Relaxed structures from a DFT study of these cases:
- Ge on Zn's site with added H near the interface of amorphous HfO2 on amorphous InGaZn4O7
- Ge on Zn's site near the interface of amorphous HfO2 on amorphous InGaZn4O7

They can include metastable forms and reference structures, such as a clean host or a free molecule. Learned potentials proposed many of the starting structures, and made any amorphous part.

A periodic cell (Ga11GeHHf40In11O157Zn43, charge +3), relaxed in r2SCAN:
264
Lattice="11 0 0 0 11 0 0 0 26.5684" pbc="T T T"
O 4.388 8.604 0.135
O 10.951 7.105 0.556
O 2.944 6.465 0.65
In 1.49 2.5 0.847
O 6.776 8.963 0.905
O 9.713 9.485 0.885
Zn 0.153 10.777 1.037
Zn 7.315 7.093 1.086
O 6.154 5.536 1.308
Zn 5.884 1.781 1.44
Zn 2.827 8.36 1.398
O 1.302 4.46 1.483
O 1.841 9.952 1.525
O 5.151 10.966 1.539
In 7.985 10.512 1.566
Zn 4.4 5.992 1.945
O 10.86 1.558 2.015
Zn 3.312 0.036 2.181
Zn 10.158 7.915 2.165
O 7.79 1.431 2.305
O 2.61 1.837 2.498
Zn 5.526 9.14 2.463
O 5.396 3.221 2.615
O 8.893 4.122 2.623
Ga 9.296 2.36 2.716
Zn 6.92 4.349 2.658
O 8.411 7.225 2.764
O 4.23 7.805 2.837
Zn 1.457 5.154 3.231
O 3.435 5.42 3.613
O 7.016 9.941 3.585
Zn 0.967 1.822 3.728
In 3.712 3.201 3.735
O 0.089 6.478 3.668
O 10.213 9.142 3.929
In 9.051 5.666 4.083
O 3.953 10.574 4.063
Zn 8.148 8.591 4.333
Zn 5.764 0.193 4.41
O 9.932 1.886 4.473
O 1.702 3.5 4.465
Ga 3.629 7.086 4.509
O 7.098 4.853 4.599
O 2.163 8.328 4.59
Zn 10.066 10.948 4.594
Ga 0.377 7.928 4.771
O 5.006 2.033 5.04
O 1.196 0.255 5.139
Ga 2.681 10.015 5.185
Zn 6.332 3.348 5.417
O 8.238 7.171 5.646
O 4.986 7.367 5.719
Zn 1.01 4.609 5.937
O 10.018 4.914 5.872
Zn 6.49 6.147 5.99
Zn 9.507 3.021 6.061
O 8.866 10.546 6.067
O 2.267 6.038 6.303
O 5.967 10.836 6.475
O 0.046 7.94 6.592
Ga 1.097 1.249 6.71
Zn 4.591 1.295 6.746
O 7.715 2.444 6.759
O 5.362 4.531 6.847
Zn 5.294 8.964 6.765
O 3.229 9.45 6.909
Ga 7.643 0.548 6.964
O 0.355 2.889 6.965
Zn 10.053 9.556 7.165
In 9.433 6.5 7.27
O 2.798 1.089 7.44
Zn 3.719 5.338 7.358
Zn 1.988 7.623 7.517
O 0.164 0.113 7.882
O 7.664 5.498 8.034
In 6.582 3.667 8.368
O 6.239 8.304 8.384
O 5.207 2.047 8.479
Ga 2.664 10.399 8.499
O 9.178 8.401 8.574
Zn 0.553 3.808 8.718
O 7.799 0.286 8.798
O 10.729 5.611 8.765
O 3.495 6.809 8.777
O 2.503 4.085 8.896
O 1.581 8.935 8.993
Zn 3.304 2.352 9.182
Zn 5.752 0.536 9.475
Zn 4.514 8.274 9.539
Ga 0.347 0.846 9.571
In 6.724 6.462 9.604
O 4.249 10.222 9.586
In 7.486 9.347 9.802
O 2.166 0.74 9.909
O 10.626 2.466 9.863
In 10.697 8.788 9.894
O 5.323 4.934 10.056
O 7.342 3.208 10.411
In 3.266 5.431 10.356
Zn 8.106 1.437 10.486
Ga 10.279 5.838 10.484
O 8.472 6.153 10.892
O 6.027 7.973 10.912
O 10.851 10.634 10.855
O 6.783 0.042 11.08
O 4.031 2.254 11.063
O 0.551 7.229 11.059
O 8.887 8.899 11.345
Zn 5.567 3.43 11.378
In 3.592 0.132 11.511
H 1.007 10.141 11.495
O 3.519 7.388 11.633
Zn 8.398 4.308 11.657
O 10.476 4.525 11.729
Zn 10.715 2.567 11.819
Ge 1.9 7.916 12.025
O 1.839 9.703 11.998
O 2.362 4.786 12.168
Zn 9.401 10.57 12.219
O 9.037 1.526 12.265
Zn 2.688 2.726 12.435
Zn 8.291 7.435 12.534
Ga 5.146 8.034 12.642
O 4.785 9.839 12.65
O 0.985 1.859 13.047
Zn 6.465 10.828 12.998
O 5.152 4.046 13.192
Zn 0.511 5.447 13.153
O 6.54 7.027 13.401
O 3.692 1 13.456
O 8.21 4.094 13.547
O 1.466 7.288 13.588
O 6.553 1.646 13.811
Zn 3.519 5.016 13.791
O 9.626 6.654 13.79
O 10.25 9.976 13.843
Ga 8.293 2.27 13.898
Zn 0.945 0.03 13.976
Zn 6.515 5.088 13.986
O 7.283 9.569 14.231
O 2.933 3.205 14.421
Zn 10.678 8.152 14.421
O 4.494 8.174 14.59
Zn 4.036 10.317 14.599
Hf 4.817 2.255 14.712
O 10.938 4.345 14.674
O 2.143 9.78 14.948
Hf 1.124 2.782 15.082
O 9.376 1.51 15.167
Hf 9.271 5.313 15.392
Hf 8.804 10.287 15.416
O 3.034 5.804 15.455
Hf 2.577 7.774 15.495
Hf 6.537 7.846 15.535
O 7.274 5.897 15.608
O 0.994 0.964 15.755
O 4.771 0.693 16.007
O 5.079 3.806 16.025
O 0.642 7.633 16.055
O 8.518 8.299 16.093
O 8.237 3.745 16.186
O 7.586 0.431 16.535
O 10.42 9.86 16.526
O 1.831 3.411 16.849
O 5.358 6.599 16.968
O 5.873 9.124 16.958
Hf 1.399 10.38 17.019
Hf 8.773 2.066 17.231
Hf 3.385 4.717 17.194
O 9.783 5.997 17.183
O 2.916 8.825 17.192
Hf 6.609 4.687 17.384
Hf 10.226 7.979 17.537
Hf 5.869 0.097 17.679
O 10.222 3.481 18.08
O 2.053 0.802 18.179
O 10.212 0.955 18.236
Hf 4.512 7.935 18.21
O 7.251 2.853 18.293
O 3.002 6.318 18.349
O 4.897 4.29 18.506
Hf 0.908 2.361 18.565
O 0.456 9.373 18.638
O 7.642 5.785 18.727
O 8.807 8.663 18.892
O 7.501 0.297 18.996
O 4.751 9.905 18.951
O 5.111 1.512 19.204
O 2.314 3.87 19.224
Hf 9.521 5.109 19.22
O 0.269 6.851 19.273
Hf 9.35 10.614 19.593
O 5.642 7.442 19.833
Hf 4.184 3.254 20.112
Hf 1.799 5.691 20.155
Hf 7.189 1.996 20.324
Hf 7.67 7.736 20.313
O 8.626 3.642 20.38
Hf 1.095 8.812 20.444
O 0.604 2.029 20.528
O 2.399 10.347 20.592
Hf 4.355 10.993 20.557
O 10.923 4.692 20.746
O 2.723 7.573 20.694
O 8.976 1.144 20.826
O 8.957 6.413 20.93
O 5.895 3.432 21.109
O 10.865 10.364 21.053
O 3.335 1.699 21.174
O 3.556 4.995 21.222
O 8.348 9.527 21.262
O 6.157 0.535 21.433
Hf 9.979 2.757 21.606
Hf 4.69 7.375 21.693
Hf 1.578 0.766 21.864
O 4.705 9.452 21.875
O 10.95 7.965 22.057
O 6.708 8 22.168
O 1.389 5.908 22.332
Hf 10.176 5.919 22.512
O 5.753 5.889 22.645
O 7.861 2.542 22.66
Hf 6.568 10.052 22.734
O 1.697 3.188 22.924
Hf 9.902 9.866 22.874
O 10.821 1.153 22.958
Hf 6.533 4.07 22.985
O 1.571 9.709 22.995
O 10.287 3.956 23.228
Hf 2.913 4.621 23.161
O 8.264 5.485 23.447
O 3.58 7.31 23.379
Hf 1.545 7.687 23.467
O 8.28 10.882 23.549
O 4.611 3.47 23.629
O 2.395 0.96 23.776
O 8.852 8.248 23.77
Hf 7.102 7.081 24.101
O 5.716 0.583 24.225
Hf 0.509 2.467 24.512
O 10.953 6.717 24.48
O 6.048 8.89 24.509
Hf 7.751 1.496 24.659
O 2.441 5.68 24.846
O 10.758 9.694 24.769
Hf 4.061 1.871 24.862
Zn 9.119 4.141 24.929
O 7.17 3.563 24.972
Hf 1.833 10.423 24.998
O 9.531 2.086 25.128
O 5.598 6.104 25.253
O 2.135 8.409 25.287
Hf 3.912 7.149 25.47
O 2.384 2.924 25.56
Hf 9.848 8.093 25.651
O 3.651 0.021 25.784
O 10.966 4.101 25.756
O 8.184 6.999 25.908
O 0.823 0.883 26.051
Hf 5.544 10.176 26.066
O 7.268 0.384 26.313
Zn 5.891 4.386 26.26
O 5.092 2.594 26.396
Hf 1.087 5.629 26.413

A periodic cell (Ga11GeHHf40In11O157Zn43, charge +3), relaxed in r2SCAN:
264
Lattice="11 0 0 0 11 0 0 0 26.5684" pbc="T T T"
O 4.389 8.602 0.13
O 2.934 6.482 0.641
O 10.95 7.125 0.577
In 1.512 2.533 0.803
O 9.708 9.508 0.906
O 6.759 8.977 0.951
Zn 0.145 10.807 1.03
Zn 7.31 7.116 1.119
O 6.147 5.553 1.331
Zn 5.905 1.797 1.426
Zn 2.816 8.38 1.383
O 1.323 4.481 1.454
O 1.83 9.972 1.526
O 5.169 10.986 1.542
In 7.977 10.525 1.591
Zn 4.398 6.051 1.945
O 10.875 1.598 1.996
Zn 3.318 0.062 2.126
Zn 10.158 7.95 2.183
O 7.806 1.451 2.313
O 2.632 1.868 2.447
Zn 5.509 9.18 2.518
O 8.91 4.146 2.646
Ga 9.312 2.381 2.718
O 5.452 3.197 2.665
Zn 6.939 4.37 2.666
O 8.408 7.276 2.797
O 4.204 7.836 2.854
Zn 1.45 5.192 3.193
O 3.43 5.45 3.607
O 7.006 9.988 3.635
Zn 0.986 1.847 3.682
In 3.708 3.247 3.681
O 0.099 6.517 3.66
O 10.233 9.183 3.94
O 3.986 10.578 4.01
In 9.039 5.713 4.094
Zn 5.756 0.267 4.397
O 1.703 3.53 4.42
Zn 8.162 8.659 4.401
O 9.947 1.889 4.479
Ga 3.607 7.105 4.534
O 7.094 4.871 4.608
O 2.164 8.368 4.641
Zn 10.096 10.967 4.644
Ga 0.379 7.957 4.778
O 4.957 2.057 5.041
O 1.289 0.351 5.114
Ga 2.715 10.059 5.155
Zn 6.301 3.372 5.42
O 8.206 7.206 5.677
O 4.97 7.387 5.738
Zn 1.006 4.667 5.876
O 10.011 4.968 5.857
Zn 9.529 3.078 6.029
Zn 6.482 6.166 5.994
O 8.867 10.466 6.077
O 2.273 6.067 6.297
O 0.001 7.926 6.58
O 5.953 10.9 6.57
Ga 1.131 1.347 6.668
Zn 4.447 1.344 6.699
O 7.755 2.458 6.727
Zn 5.281 8.973 6.773
Ga 7.71 0.573 6.915
O 0.392 2.98 6.915
O 5.374 4.565 6.859
O 3.325 9.692 6.889
In 9.412 6.545 7.299
Zn 10.075 9.542 7.286
Zn 3.737 5.396 7.389
Zn 1.803 7.493 7.617
O 0.101 0.219 7.72
O 2.728 1.215 7.654
O 7.657 5.528 8.056
O 5.241 2.069 8.39
In 6.623 3.674 8.364
O 6.253 8.417 8.426
Ga 2.572 10.399 8.499
Zn 0.651 3.917 8.648
O 10.764 5.663 8.718
O 9.266 8.405 8.72
Zn 5.728 0.234 8.777
O 7.691 0.283 8.776
O 2.583 4.217 8.842
O 3.453 6.89 8.79
O 1.433 8.977 8.86
Zn 3.441 2.533 9.089
Ga 0.072 0.931 9.404
O 4.2 10.277 9.546
In 6.745 6.505 9.635
Zn 4.525 8.302 9.561
O 10.775 2.636 9.811
In 7.605 9.373 9.891
O 1.825 0.471 10.044
O 5.306 5.005 10.071
In 10.761 8.918 10.165
O 7.323 3.194 10.411
In 3.245 5.524 10.403
O 9.992 10.878 10.387
Ga 10.299 5.842 10.45
Zn 7.974 1.366 10.565
H 1.688 10.817 10.778
O 4.006 2.307 10.936
O 8.487 6.134 10.88
O 6.008 8.008 10.928
O 0.619 7.118 10.998
O 6.625 0.04 11.153
In 4.442 0.283 11.436
Zn 5.55 3.511 11.358
O 8.905 8.884 11.515
Zn 8.423 4.276 11.65
O 10.466 4.522 11.711
O 3.484 7.451 11.655
Zn 10.725 2.566 11.767
O 1.327 9.586 11.874
Ge 1.836 7.934 12.07
O 2.394 4.702 12.161
O 9.026 1.568 12.313
Zn 9.508 10.624 12.294
Zn 2.684 2.581 12.398
Zn 8.354 7.364 12.572
Ga 5.166 7.959 12.683
O 4.88 9.778 12.821
O 0.974 1.756 12.971
Zn 0.56 5.345 13.135
Zn 6.639 10.753 13.149
O 5.158 3.994 13.214
O 3.872 1.066 13.3
O 6.617 6.969 13.367
O 8.211 4.088 13.549
O 1.459 7.164 13.597
Zn 1.068 10.838 13.719
Zn 3.465 4.898 13.828
O 9.66 6.595 13.829
O 6.629 1.601 13.898
O 10.246 9.943 13.927
Ga 8.355 2.278 13.975
Zn 6.521 5.079 13.974
O 7.338 9.481 14.343
O 2.9 3.074 14.423
Zn 10.698 8.09 14.441
Zn 4.026 10.409 14.546
O 10.938 4.22 14.627
O 4.573 7.903 14.574
Hf 4.862 2.272 14.717
O 2.275 9.622 14.72
Hf 1.077 2.597 15.052
O 9.492 1.543 15.24
Hf 9.287 5.215 15.349
Hf 2.668 7.686 15.415
O 2.952 5.683 15.494
Hf 8.868 10.246 15.506
O 1.12 0.726 15.585
O 7.291 5.863 15.614
Hf 6.587 7.804 15.553
O 4.761 0.664 15.979
O 5.039 3.793 16.049
O 0.717 7.786 16.085
O 8.179 3.689 16.174
O 8.584 8.263 16.153
O 7.592 0.437 16.531
O 10.403 9.886 16.712
O 1.78 3.252 16.829
Hf 1.44 10.224 16.941
O 5.398 6.572 17.002
O 5.918 9.091 16.981
O 9.825 5.939 17.101
O 3.038 8.785 17.069
Hf 3.308 4.625 17.231
Hf 8.749 2.059 17.271
Hf 6.595 4.698 17.387
Hf 10.274 7.893 17.569
Hf 5.859 0.061 17.663
O 1.965 0.673 18.135
O 10.219 3.454 18.086
Hf 4.521 7.895 18.208
O 10.168 0.956 18.306
O 7.243 2.874 18.331
O 2.985 6.282 18.366
O 4.879 4.286 18.509
Hf 0.881 2.268 18.558
O 0.678 9.145 18.631
O 7.685 5.799 18.71
O 7.469 0.293 19.001
O 8.889 8.628 18.954
O 4.729 9.887 18.95
O 5.103 1.499 19.196
O 2.3 3.838 19.185
Hf 9.554 5.083 19.201
O 0.172 6.628 19.205
Hf 9.293 10.606 19.626
O 5.644 7.416 19.849
Hf 4.184 3.253 20.116
Hf 1.773 5.65 20.158
Hf 7.182 2.01 20.337
Hf 7.679 7.695 20.314
O 8.625 3.627 20.407
O 0.591 2.009 20.533
Hf 1.153 8.873 20.51
Hf 4.381 0 20.561
O 2.7 7.527 20.732
O 2.423 10.386 20.66
O 10.908 4.647 20.797
O 8.945 1.133 20.869
O 8.935 6.37 20.962
O 10.839 10.359 21.034
O 5.891 3.438 21.121
O 3.349 1.711 21.169
O 3.497 4.909 21.261
O 8.309 9.524 21.281
O 6.159 0.543 21.457
Hf 9.974 2.75 21.615
Hf 4.696 7.369 21.71
Hf 1.593 0.822 21.901
O 4.741 9.439 21.859
O 10.956 7.919 22.051
O 6.722 7.965 22.182
O 1.376 5.853 22.366
Hf 10.161 5.898 22.522
O 7.841 2.544 22.697
O 5.729 5.878 22.665
Hf 6.607 10.022 22.713
O 1.627 3.059 22.872
Hf 9.937 9.863 22.896
O 10.815 1.108 23.003
Hf 6.506 4.064 23.009
O 1.48 9.683 22.996
Hf 2.835 4.508 23.182
O 10.261 3.931 23.264
O 3.591 7.388 23.397
O 8.253 5.475 23.489
Hf 1.545 7.645 23.471
O 4.584 3.447 23.629
O 8.293 10.873 23.565
O 2.505 0.874 23.755
O 8.87 8.244 23.783
Hf 7.108 7.084 24.124
O 5.711 0.601 24.262
Hf 0.43 2.472 24.536
O 10.952 6.715 24.513
O 6.078 8.907 24.514
Hf 7.735 1.485 24.657
O 2.436 5.694 24.817
O 10.74 9.725 24.817
Hf 4.073 1.844 24.876
O 7.131 3.551 25.002
Zn 9.076 4.154 24.962
Hf 1.829 10.413 24.996
O 9.498 2.093 25.188
O 5.601 6.11 25.271
O 2.114 8.408 25.295
O 2.35 2.956 25.461
Hf 3.912 7.152 25.462
Hf 9.847 8.109 25.672
O 3.639 0.024 25.841
O 10.937 4.122 25.776
O 8.177 7.026 25.939
O 0.837 0.903 26.04
Hf 5.546 10.177 26.082
O 7.26 0.394 26.335
Zn 5.866 4.396 26.285
O 5.023 2.63 26.442
Hf 1.075 5.662 26.391

A periodic cell (Ga11GeHHf40In11O157Zn43, net moment 1 μB), relaxed in r2SCAN:
264
Lattice="11 0 0 0 11 0 0 0 26.5684" pbc="T T T"
O 4.402 8.602 0.087
O 10.948 7.109 0.549
O 2.96 6.451 0.626
In 1.457 2.532 0.854
O 6.755 8.964 0.922
O 9.701 9.482 0.894
Zn 0.106 10.808 1.049
Zn 7.312 7.101 1.107
O 1.88 9.987 1.233
O 6.147 5.543 1.307
Zn 2.862 8.366 1.396
Zn 5.855 1.794 1.472
O 1.276 4.494 1.464
O 5.154 10.969 1.511
In 7.969 10.501 1.609
O 10.816 1.579 2.012
Zn 4.39 5.974 1.976
Zn 3.295 0.05 2.116
Zn 10.13 7.896 2.187
O 7.748 1.441 2.297
O 2.582 1.834 2.479
Zn 5.507 9.132 2.508
O 5.313 3.261 2.574
O 8.846 4.119 2.651
Zn 6.869 4.346 2.699
Ga 9.249 2.357 2.77
O 8.377 7.243 2.777
O 4.19 7.795 2.834
Zn 1.406 5.17 3.229
O 3.393 5.417 3.608
O 0.047 6.504 3.64
O 7 9.95 3.589
Zn 0.925 1.822 3.72
In 3.672 3.202 3.768
O 10.198 9.166 3.918
O 3.922 10.542 3.982
In 8.983 5.687 4.115
Zn 5.719 0.204 4.404
O 1.645 3.519 4.429
Zn 8.149 8.662 4.446
O 9.889 1.859 4.507
O 2.125 8.336 4.538
O 7.033 4.844 4.621
Ga 3.568 7.051 4.57
Zn 10.056 10.926 4.74
Ga 0.339 7.94 4.775
O 4.967 2.025 5.035
O 1.21 0.282 5.079
Ga 2.671 10.011 5.16
Zn 6.313 3.326 5.484
O 8.197 7.173 5.658
O 4.989 7.374 5.687
Zn 0.976 4.664 5.926
O 9.98 4.931 5.85
Zn 9.488 3.039 6.106
Zn 6.45 6.11 6.081
O 8.83 10.375 6.143
O 2.3 6.069 6.287
O 5.924 10.812 6.41
Ga 1.119 1.319 6.64
O 0.021 7.91 6.579
Zn 4.599 1.287 6.78
O 7.7 2.379 6.759
Zn 5.274 8.951 6.763
O 0.386 2.958 6.92
O 5.283 4.475 6.868
O 3.181 9.453 6.889
Ga 7.608 0.465 6.97
In 9.388 6.54 7.305
O 2.78 1.105 7.425
Zn 10.117 9.516 7.389
Zn 3.642 5.267 7.474
Zn 1.92 7.627 7.552
O 0.098 0.213 7.715
O 7.564 5.497 7.964
In 6.53 3.614 8.41
O 6.249 8.32 8.373
O 5.141 2.005 8.527
Ga 2.554 10.415 8.474
Zn 0.579 3.843 8.714
O 10.625 5.536 8.703
O 7.596 0.221 8.801
O 9.303 8.339 8.769
O 2.534 4.129 8.909
O 3.479 6.862 8.853
O 1.376 9.012 8.897
Zn 3.232 2.331 9.181
Ga 0.159 0.853 9.448
Zn 4.549 8.372 9.493
Zn 5.68 0.502 9.589
In 6.613 6.435 9.571
O 4.114 10.263 9.585
O 10.622 2.534 9.788
In 7.604 9.3 9.839
O 1.966 0.731 9.867
O 5.28 4.836 10.021
In 10.814 8.832 10.341
O 7.274 3.039 10.428
Ga 10.072 5.805 10.399
O 10.02 10.819 10.396
Zn 8.161 1.285 10.49
In 3.254 5.481 10.46
H 2.269 7.686 10.698
O 8.252 6.04 10.888
O 5.993 7.984 10.889
O 3.926 2.145 11.09
O 6.713 10.962 11.18
O 0.094 7.017 11.287
Zn 5.504 3.339 11.366
In 3.284 0.057 11.523
O 8.816 8.868 11.534
Zn 8.292 4.18 11.647
Zn 10.71 2.554 11.744
O 10.267 4.434 11.654
O 1.439 9.779 11.987
O 2.11 4.669 12.094
Ge 2.387 8.195 12.113
O 9.043 1.567 12.339
Zn 2.549 2.792 12.263
O 3.875 6.566 12.288
O 3.917 9.137 12.254
Zn 9.338 10.597 12.263
Zn 8.374 7.296 12.519
Ga 5.215 7.804 12.605
Zn 0.403 5.566 12.872
O 1.007 1.762 12.953
Zn 6.31 10.973 13.067
O 5.192 3.971 13.203
O 4.351 0.566 13.371
O 6.645 7.03 13.48
O 1.632 7.45 13.546
O 8.236 4.154 13.605
Zn 3.501 5.086 13.585
O 9.699 6.653 13.842
Zn 0.992 10.87 13.759
O 10.192 9.988 13.88
O 6.69 1.722 13.99
Ga 8.403 2.336 13.953
Zn 6.512 5.077 14.016
O 3.014 2.972 14.246
Zn 10.827 8.169 14.246
O 7.133 9.68 14.312
O 10.985 4.3 14.587
Hf 4.905 2.285 14.712
O 4.595 8.291 14.691
Zn 4.15 10.27 14.848
O 2.221 9.804 14.945
Hf 1.172 2.721 14.972
O 9.439 1.556 15.25
Hf 9.342 5.264 15.333
O 3.065 5.748 15.394
Hf 2.638 7.737 15.429
Hf 8.779 10.314 15.409
Hf 6.566 7.865 15.546
O 1.017 0.914 15.641
O 7.323 5.912 15.646
O 5.135 3.82 16.03
O 0.69 7.763 16.026
O 4.784 0.765 16.11
O 8.519 8.356 16.1
O 8.259 3.764 16.238
O 7.612 0.469 16.59
O 10.377 9.933 16.577
O 1.914 3.354 16.755
Hf 1.397 10.345 16.907
O 5.369 6.601 16.975
O 5.921 9.133 17.03
Hf 3.426 4.703 17.142
O 9.838 6.015 17.125
O 2.966 8.811 17.154
Hf 8.804 2.085 17.254
Hf 6.664 4.726 17.388
Hf 10.225 8.005 17.466
Hf 5.899 0.109 17.71
O 2.052 0.752 18.11
O 10.298 3.51 18.079
Hf 4.519 7.955 18.199
O 10.236 0.991 18.281
O 7.291 2.887 18.342
O 3.005 6.293 18.322
Hf 0.966 2.336 18.514
O 4.932 4.307 18.499
O 0.511 9.323 18.606
O 7.712 5.844 18.738
O 8.853 8.671 18.903
O 7.525 0.315 19.047
O 4.75 9.916 18.98
O 5.134 1.522 19.227
O 2.356 3.848 19.174
Hf 9.611 5.144 19.184
O 0.266 6.788 19.243
Hf 9.372 10.628 19.596
O 5.667 7.442 19.828
Hf 4.223 3.256 20.086
Hf 1.844 5.688 20.099
Hf 7.707 7.712 20.282
Hf 7.244 2.03 20.359
O 8.69 3.671 20.392
Hf 1.131 8.829 20.411
O 0.683 2.018 20.501
Hf 4.397 0.006 20.583
O 2.761 7.578 20.648
O 2.436 10.349 20.626
O 10.989 4.68 20.728
O 9.031 1.165 20.843
O 9.007 6.418 20.936
O 10.905 10.368 21.042
O 5.919 3.46 21.108
O 3.377 1.706 21.204
O 3.567 4.982 21.2
O 8.383 9.534 21.271
O 6.2 0.541 21.444
Hf 10.072 2.778 21.56
Hf 4.726 7.392 21.68
Hf 1.617 0.769 21.889
O 4.751 9.457 21.889
O 10.99 7.982 22.04
O 6.75 7.991 22.147
O 1.419 5.924 22.315
Hf 10.215 5.923 22.502
O 5.764 5.898 22.631
O 7.841 2.546 22.654
Hf 6.641 10.042 22.713
O 10.846 1.163 22.94
O 1.712 3.176 22.906
Hf 9.954 9.875 22.875
Hf 6.547 4.08 22.995
O 1.574 9.732 23.047
Hf 2.921 4.618 23.132
O 10.311 3.965 23.201
O 8.286 5.491 23.449
O 3.603 7.334 23.368
Hf 1.57 7.702 23.459
O 8.326 10.896 23.545
O 4.622 3.48 23.626
O 2.369 0.966 23.832
O 8.884 8.259 23.763
Hf 7.131 7.091 24.096
O 5.75 0.6 24.223
Hf 0.534 2.452 24.509
O 10.969 6.729 24.468
O 6.112 8.907 24.49
Hf 7.759 1.495 24.658
O 2.457 5.672 24.815
O 10.761 9.717 24.799
Hf 4.076 1.879 24.865
Zn 9.146 4.138 24.904
O 7.194 3.572 24.978
O 9.548 2.099 25.102
Hf 1.85 10.413 25.099
O 5.623 6.1 25.232
O 2.13 8.376 25.293
Hf 3.927 7.129 25.459
O 2.406 2.931 25.573
O 10.992 4.11 25.729
Hf 9.857 8.11 25.661
O 3.697 0.03 25.768
O 8.185 7.029 25.913
O 0.807 0.916 26.058
Hf 5.582 10.177 26.062
O 7.322 0.351 26.299
Zn 5.921 4.389 26.278
O 5.129 2.589 26.381
Hf 1.099 5.653 26.391
